Relaxed structures from a DFT study of SiI3OC(CH3)(CHC(CH3)(O)) adsorbed on Co/Si-terminated CoSi2(110)

They can include metastable forms and reference structures, such as a clean host or a free molecule. Learned potentials proposed many of the starting structures, and made any amorphous part.

A slab (C5Co40H7I3O2Si81), relaxed in rev-vdW-DF2 with the first 72 atoms held:
138
Lattice="13.1029 0 0 -4.3676 12.3535 0 0 0 27.5" pbc="T T F"
Co 0 0 6
Co 6.551 0 6
Si 2.184 0.772 6
Si 8.735 0.772 6
Si 0 2.316 6
Si 6.551 2.316 6
Co 2.184 3.088 6
Co 8.735 3.088 6
Si 4.368 3.861 6
Si 10.919 3.861 6
Si 2.184 5.405 6
Si 8.735 5.405 6
Co -2.184 6.177 6
Co 4.368 6.177 6
Si 0 6.949 6
Si 6.551 6.949 6
Si -2.184 8.493 6
Si 4.368 8.493 6
Co 0 9.265 6
Co 6.552 9.265 6
Si 2.184 10.037 6
Si 8.735 10.037 6
Si 0 11.581 6
Si 6.551 11.581 6
Co 3.276 0 7.891
Co 9.827 0 7.891
Si 5.46 0.772 7.891
Si 12.011 0.772 7.891
Si 3.276 2.316 7.891
Si 9.827 2.316 7.891
Co -1.092 3.088 7.891
Co 5.459 3.088 7.891
Si 1.092 3.861 7.891
Si 7.643 3.861 7.891
Si -1.092 5.405 7.891
Si 5.46 5.405 7.891
Co 1.092 6.177 7.891
Co 7.643 6.177 7.891
Si 3.276 6.949 7.891
Si 9.827 6.949 7.891
Si 1.092 8.493 7.891
Si 7.643 8.493 7.891
Co -3.276 9.265 7.891
Co 3.276 9.265 7.891
Si -1.092 10.037 7.891
Si 5.46 10.037 7.891
Si -3.276 11.581 7.891
Si 3.276 11.581 7.891
Co 0 0 9.783
Co 6.551 0 9.783
Si 2.184 0.772 9.783
Si 8.735 0.772 9.783
Si 0 2.316 9.783
Si 6.551 2.316 9.783
Co 2.184 3.088 9.783
Co 8.735 3.088 9.783
Si 4.368 3.861 9.783
Si 10.919 3.861 9.783
Si 2.184 5.405 9.783
Si 8.735 5.405 9.783
Co -2.184 6.177 9.783
Co 4.368 6.177 9.783
Si 0 6.949 9.783
Si 6.551 6.949 9.783
Si -2.184 8.493 9.783
Si 4.368 8.493 9.783
Co 0 9.265 9.783
Co 6.552 9.265 9.783
Si 2.184 10.037 9.783
Si 8.735 10.037 9.783
Si 0 11.581 9.783
Si 6.551 11.581 9.783
Co 5.427 3.117 11.598
Co 12.001 3.082 11.6
Co 7.642 6.142 11.649
Co 1.101 6.162 11.615
Co 3.276 9.278 11.631
Si 3.321 11.603 11.646
Co 5.489 12.339 11.592
Si 5.493 0.825 11.681
Si 12.032 0.761 11.71
Si 9.814 2.295 11.692
Si 3.255 2.355 11.721
Si 1.103 3.848 11.735
Si 7.627 3.82 11.697
Si -1.083 5.386 11.659
Si 5.43 5.427 11.704
Si 9.815 6.908 11.678
Si 3.279 6.954 11.705
Si 1.108 8.486 11.691
Si 7.645 8.461 11.672
Si 5.475 10.015 11.682
Si -3.292 11.582 11.695
Co -3.223 9.252 11.775
Si -0.997 9.998 11.822
Co -1.062 12.326 11.771
Si 2.064 0.836 13.385
Si 8.628 10.096 13.438
Co 6.772 0.203 13.494
Si -0.124 2.411 13.539
Si 4.38 3.877 13.532
Si 8.747 5.286 13.536
Co 10.919 6.077 13.488
Si 0.005 6.887 13.545
Si 6.544 6.922 13.517
Si 4.342 8.51 13.54
Si 2.344 10.2 13.541
Si 6.492 11.54 13.53
Co 13.065 0.044 13.636
Si 6.361 2.47 13.622
Co 8.633 2.91 13.57
Si 10.856 3.753 13.589
Si 2.127 5.468 13.584
Co 4.334 6.192 13.581
Si -2.072 8.391 13.553
Co 6.549 9.223 13.55
Si 0.234 11.631 13.554
Si 8.998 0.645 13.661
Co 2.137 3.084 13.688
Co 0.232 9.208 13.7
O -2.196 9.14 15.11
C -0.184 11.556 15.478
C -0.9 9.01 15.612
C 0.017 10.068 15.666
O -1.553 11.934 15.784
H -1.177 6.922 16.125
H 1.833 12.091 16.051
H 5.036 1.072 16.186
I 12.738 0.012 16.266
H 0.907 9.824 16.257
C 0.797 12.343 16.334
I 2.351 2.966 16.369
C -0.748 7.842 16.55
Si 2.011 0.507 16.849
H 0.303 7.662 16.815
H 0.668 12.094 17.402
H -1.314 8.077 17.468
I 2.444 0.049 19.226

A slab (C5Co40H7I3O2Si81), relaxed in rev-vdW-DF2 with the first 72 atoms held:
138
Lattice="13.1029 0 0 -4.3676 12.3535 0 0 0 27.5" pbc="T T F"
Co 0 0 6
Co 6.551 0 6
Si 2.184 0.772 6
Si 8.735 0.772 6
Si 0 2.316 6
Si 6.551 2.316 6
Co 2.184 3.088 6
Co 8.735 3.088 6
Si 4.368 3.861 6
Si 10.919 3.861 6
Si 2.184 5.405 6
Si 8.735 5.405 6
Co -2.184 6.177 6
Co 4.368 6.177 6
Si 0 6.949 6
Si 6.551 6.949 6
Si -2.184 8.493 6
Si 4.368 8.493 6
Co 0 9.265 6
Co 6.552 9.265 6
Si 2.184 10.037 6
Si 8.735 10.037 6
Si 0 11.581 6
Si 6.551 11.581 6
Co 3.276 0 7.891
Co 9.827 0 7.891
Si 5.46 0.772 7.891
Si 12.011 0.772 7.891
Si 3.276 2.316 7.891
Si 9.827 2.316 7.891
Co -1.092 3.088 7.891
Co 5.459 3.088 7.891
Si 1.092 3.861 7.891
Si 7.643 3.861 7.891
Si -1.092 5.405 7.891
Si 5.46 5.405 7.891
Co 1.092 6.177 7.891
Co 7.643 6.177 7.891
Si 3.276 6.949 7.891
Si 9.827 6.949 7.891
Si 1.092 8.493 7.891
Si 7.643 8.493 7.891
Co -3.276 9.265 7.891
Co 3.276 9.265 7.891
Si -1.092 10.037 7.891
Si 5.46 10.037 7.891
Si -3.276 11.581 7.891
Si 3.276 11.581 7.891
Co 0 0 9.783
Co 6.551 0 9.783
Si 2.184 0.772 9.783
Si 8.735 0.772 9.783
Si 0 2.316 9.783
Si 6.551 2.316 9.783
Co 2.184 3.088 9.783
Co 8.735 3.088 9.783
Si 4.368 3.861 9.783
Si 10.919 3.861 9.783
Si 2.184 5.405 9.783
Si 8.735 5.405 9.783
Co -2.184 6.177 9.783
Co 4.368 6.177 9.783
Si 0 6.949 9.783
Si 6.551 6.949 9.783
Si -2.184 8.493 9.783
Si 4.368 8.493 9.783
Co 0 9.265 9.783
Co 6.552 9.265 9.783
Si 2.184 10.037 9.783
Si 8.735 10.037 9.783
Si 0 11.581 9.783
Si 6.551 11.581 9.783
Co 3.273 0.04 11.65
Co 9.81 0.009 11.62
Si 11.985 0.783 11.647
Co -1.07 3.081 11.594
Co 5.495 3.071 11.603
Co 1.075 6.199 11.596
Si 5.428 10.056 11.642
Si 5.481 0.754 11.704
Si 9.815 2.314 11.719
Si 3.299 2.368 11.702
Si 7.671 3.809 11.726
Si 1.116 3.889 11.695
Si -1.086 5.396 11.667
Si 5.442 5.365 11.686
Si 3.251 6.924 11.674
Si 9.883 6.938 11.739
Si 1.064 8.509 11.681
Co 3.266 9.243 11.65
Si -1.103 10.068 11.685
Si -3.27 11.616 11.684
Si 3.262 11.573 11.696
Co 7.64 6.186 11.777
Si 7.594 8.511 11.76
Co 9.806 9.265 11.761
Si 8.873 5.306 13.396
Co -0.014 0.165 13.475
Si 2.173 0.917 13.518
Si 6.534 2.292 13.531
Si 11.024 3.686 13.522
Co 4.201 5.985 13.526
Si 0.026 7 13.528
Si 4.302 8.361 13.542
Co -0.026 9.285 13.53
Si 2.17 10.027 13.524
Si 8.6 10.217 13.495
Si -0.007 11.591 13.53
Si 8.771 0.686 13.559
Si 0.098 2.456 13.598
Co 2.304 3.291 13.576
Si 4.578 3.723 13.647
Co -2.075 5.986 13.605
Si 6.38 6.913 13.588
Si -2.207 8.408 13.604
Co 6.42 9.282 13.577
Si 6.545 11.618 13.567
Co 2.202 12.334 13.579
Co 8.785 3.045 13.69
Si 1.95 5.562 13.653
O 9.971 8.408 15.032
C 8.877 9.31 15.197
C 7.471 8.689 15.271
C 7.101 7.22 15.405
O 8.226 6.322 15.677
H 6.869 9.286 15.977
I -1.638 5.834 16.25
H 5.124 7.588 16.211
H -2.975 10.746 16.22
I 8.578 3.076 16.363
C 9.175 10.22 16.383
H 5.723 5.935 16.483
C 6.018 6.995 16.453
H 8.382 10.972 16.517
Si 9.049 5.513 16.816
H 9.253 9.618 17.305
H 6.374 7.306 17.448
I 8.636 6.066 19.172

A slab (C5Co40H7I3O2Si81), relaxed in rev-vdW-DF2 with the first 72 atoms held:
138
Lattice="13.1029 0 0 -4.3676 12.3535 0 0 0 27.5" pbc="T T F"
Co 0 0 6
Co 6.551 0 6
Si 2.184 0.772 6
Si 8.735 0.772 6
Si 0 2.316 6
Si 6.551 2.316 6
Co 2.184 3.088 6
Co 8.735 3.088 6
Si 4.368 3.861 6
Si 10.919 3.861 6
Si 2.184 5.405 6
Si 8.735 5.405 6
Co -2.184 6.177 6
Co 4.368 6.177 6
Si 0 6.949 6
Si 6.551 6.949 6
Si -2.184 8.493 6
Si 4.368 8.493 6
Co 0 9.265 6
Co 6.552 9.265 6
Si 2.184 10.037 6
Si 8.735 10.037 6
Si 0 11.581 6
Si 6.551 11.581 6
Co 3.276 0 7.891
Co 9.827 0 7.891
Si 5.46 0.772 7.891
Si 12.011 0.772 7.891
Si 3.276 2.316 7.891
Si 9.827 2.316 7.891
Co -1.092 3.088 7.891
Co 5.459 3.088 7.891
Si 1.092 3.861 7.891
Si 7.643 3.861 7.891
Si -1.092 5.405 7.891
Si 5.46 5.405 7.891
Co 1.092 6.177 7.891
Co 7.643 6.177 7.891
Si 3.276 6.949 7.891
Si 9.827 6.949 7.891
Si 1.092 8.493 7.891
Si 7.643 8.493 7.891
Co -3.276 9.265 7.891
Co 3.276 9.265 7.891
Si -1.092 10.037 7.891
Si 5.46 10.037 7.891
Si -3.276 11.581 7.891
Si 3.276 11.581 7.891
Co 0 0 9.783
Co 6.551 0 9.783
Si 2.184 0.772 9.783
Si 8.735 0.772 9.783
Si 0 2.316 9.783
Si 6.551 2.316 9.783
Co 2.184 3.088 9.783
Co 8.735 3.088 9.783
Si 4.368 3.861 9.783
Si 10.919 3.861 9.783
Si 2.184 5.405 9.783
Si 8.735 5.405 9.783
Co -2.184 6.177 9.783
Co 4.368 6.177 9.783
Si 0 6.949 9.783
Si 6.551 6.949 9.783
Si -2.184 8.493 9.783
Si 4.368 8.493 9.783
Co 0 9.265 9.783
Co 6.552 9.265 9.783
Si 2.184 10.037 9.783
Si 8.735 10.037 9.783
Si 0 11.581 9.783
Si 6.551 11.581 9.783
Co 3.296 0.017 11.612
Si 11.991 0.795 11.64
Co -1.086 3.1 11.634
Co 5.462 3.101 11.615
Co 1.116 6.185 11.633
Co 7.659 6.159 11.593
Co 3.257 9.292 11.606
Si -3.238 11.6 11.645
Si 5.477 0.78 11.734
Si 3.277 2.341 11.713
Si 9.829 2.321 11.682
Si 1.118 3.868 11.705
Si 7.663 3.85 11.687
Si -1.074 5.414 11.69
Si 5.453 5.417 11.687
Si 9.836 6.919 11.701
Si 3.301 6.966 11.688
Si 1.079 8.505 11.691
Si 7.599 8.46 11.742
Si -1.088 10.047 11.673
Si 3.209 11.598 11.747
Co 9.791 9.271 11.761
Si 5.464 9.968 11.775
Co 5.448 12.308 11.77
Co 0.007 0.03 13.421
Si -2.068 8.405 13.435
Si 2.183 0.8 13.548
Si 8.627 0.837 13.464
Si 0.056 2.331 13.525
Si 10.933 3.816 13.535
Si 8.742 5.405 13.537
Si 2.229 5.46 13.543
Si 2.196 10.031 13.549
Si 8.623 10.082 13.523
Si -0.11 11.586 13.53
Si 6.501 2.433 13.553
Co 2.23 3.146 13.574
Co 8.742 3.083 13.565
Si 4.433 3.906 13.575
Co -2.142 6.141 13.564
Co 4.426 6.26 13.578
Si 6.673 6.76 13.558
Si 0.063 6.933 13.565
Si 4.174 8.557 13.587
Co 0.008 9.282 13.558
Si 6.581 11.508 13.612
Co 6.474 0.043 13.687
Co 6.419 9.01 13.722
O 8.835 9.624 15.171
C 7.641 9.03 15.58
C 6.263 11.257 15.563
C 6.438 9.757 15.67
O 4.887 11.586 15.893
H 8.584 7.126 15.981
H 8.246 11.909 16.125
H 5.656 9.25 16.242
I 6.227 0.309 16.296
H 11.343 0.796 16.332
C 7.879 7.827 16.447
C 7.203 12.077 16.434
H 6.943 7.302 16.682
Si 3.834 11.354 17.112
H 8.331 8.184 17.39
I 3.09 9.019 17.426
H 7.11 11.782 17.492
I 4.546 12.274 19.28

A slab (C5Co40H7I3O2Si81), relaxed in rev-vdW-DF2 with the first 72 atoms held:
138
Lattice="13.1029 0 0 -4.3676 12.3535 0 0 0 27.5" pbc="T T F"
Co 0 0 6
Co 6.551 0 6
Si 2.184 0.772 6
Si 8.735 0.772 6
Si 0 2.316 6
Si 6.551 2.316 6
Co 2.184 3.088 6
Co 8.735 3.088 6
Si 4.368 3.861 6
Si 10.919 3.861 6
Si 2.184 5.405 6
Si 8.735 5.405 6
Co -2.184 6.177 6
Co 4.368 6.177 6
Si 0 6.949 6
Si 6.551 6.949 6
Si -2.184 8.493 6
Si 4.368 8.493 6
Co 0 9.265 6
Co 6.552 9.265 6
Si 2.184 10.037 6
Si 8.735 10.037 6
Si 0 11.581 6
Si 6.551 11.581 6
Co 3.276 0 7.891
Co 9.827 0 7.891
Si 5.46 0.772 7.891
Si 12.011 0.772 7.891
Si 3.276 2.316 7.891
Si 9.827 2.316 7.891
Co -1.092 3.088 7.891
Co 5.459 3.088 7.891
Si 1.092 3.861 7.891
Si 7.643 3.861 7.891
Si -1.092 5.405 7.891
Si 5.46 5.405 7.891
Co 1.092 6.177 7.891
Co 7.643 6.177 7.891
Si 3.276 6.949 7.891
Si 9.827 6.949 7.891
Si 1.092 8.493 7.891
Si 7.643 8.493 7.891
Co -3.276 9.265 7.891
Co 3.276 9.265 7.891
Si -1.092 10.037 7.891
Si 5.46 10.037 7.891
Si -3.276 11.581 7.891
Si 3.276 11.581 7.891
Co 0 0 9.783
Co 6.551 0 9.783
Si 2.184 0.772 9.783
Si 8.735 0.772 9.783
Si 0 2.316 9.783
Si 6.551 2.316 9.783
Co 2.184 3.088 9.783
Co 8.735 3.088 9.783
Si 4.368 3.861 9.783
Si 10.919 3.861 9.783
Si 2.184 5.405 9.783
Si 8.735 5.405 9.783
Co -2.184 6.177 9.783
Co 4.368 6.177 9.783
Si 0 6.949 9.783
Si 6.551 6.949 9.783
Si -2.184 8.493 9.783
Si 4.368 8.493 9.783
Co 0 9.265 9.783
Co 6.552 9.265 9.783
Si 2.184 10.037 9.783
Si 8.735 10.037 9.783
Si 0 11.581 9.783
Si 6.551 11.581 9.783
Co 9.828 0.007 11.621
Co 5.473 3.091 11.635
Co 7.644 6.128 11.622
Co 1.108 6.194 11.643
Si 9.8 6.962 11.634
Co 3.283 9.267 11.625
Co 9.821 9.27 11.628
Co 3.271 0.011 11.651
Si 5.471 0.767 11.693
Si 12.019 0.756 11.718
Si 3.276 2.322 11.674
Si 1.099 3.87 11.703
Si -1.083 5.441 11.683
Si 5.444 5.417 11.714
Si 3.3 6.948 11.717
Si 1.087 8.521 11.704
Si 7.625 8.467 11.691
Si -1.08 10.038 11.697
Si 5.477 10.021 11.706
Si -3.272 11.578 11.667
Si 3.252 11.579 11.679
Si 9.801 2.325 11.765
Co 11.999 3.097 11.757
Si 7.681 3.806 11.772
Si 8.732 0.667 13.49
Co 2.235 3.089 13.532
Si 4.393 3.864 13.532
Si 10.842 4.025 13.491
Si 2.181 5.41 13.541
Co 10.854 6.3 13.478
Si -0.03 6.989 13.507
Si 8.728 9.949 13.549
Si 6.519 11.538 13.54
Si -0.019 11.622 13.539
Co 8.763 12.231 13.523
Co 6.543 0.001 13.577
Si 2.156 0.777 13.574
Si 0.032 2.242 13.568
Si 6.486 2.332 13.558
Si 8.698 5.402 13.567
Co 4.387 6.199 13.603
Si 6.621 6.889 13.558
Si 4.309 8.528 13.567
Si -2.169 8.578 13.553
Co 6.538 9.2 13.576
Co 0.023 9.318 13.582
Si 2.236 10.024 13.553
Co 8.684 2.988 13.796
O -0.703 2.425 15.081
C 11.33 3.378 15.251
C 10.033 2.62 15.488
H 10.192 1.539 15.554
C 8.814 3.082 16.015
H -0.37 4.786 16.055
H 7.967 1.123 16.314
C -1.354 4.372 16.321
O 8.746 4.413 16.434
H 11.035 5.2 16.416
C 7.885 2.136 16.73
H 6.836 2.454 16.657
I 5.455 5.268 17.033
I 8.73 7.589 17.169
H -1.271 3.861 17.296
Si 7.88 5.319 17.492
H 8.162 2.096 17.797
I 8.298 4.574 19.799
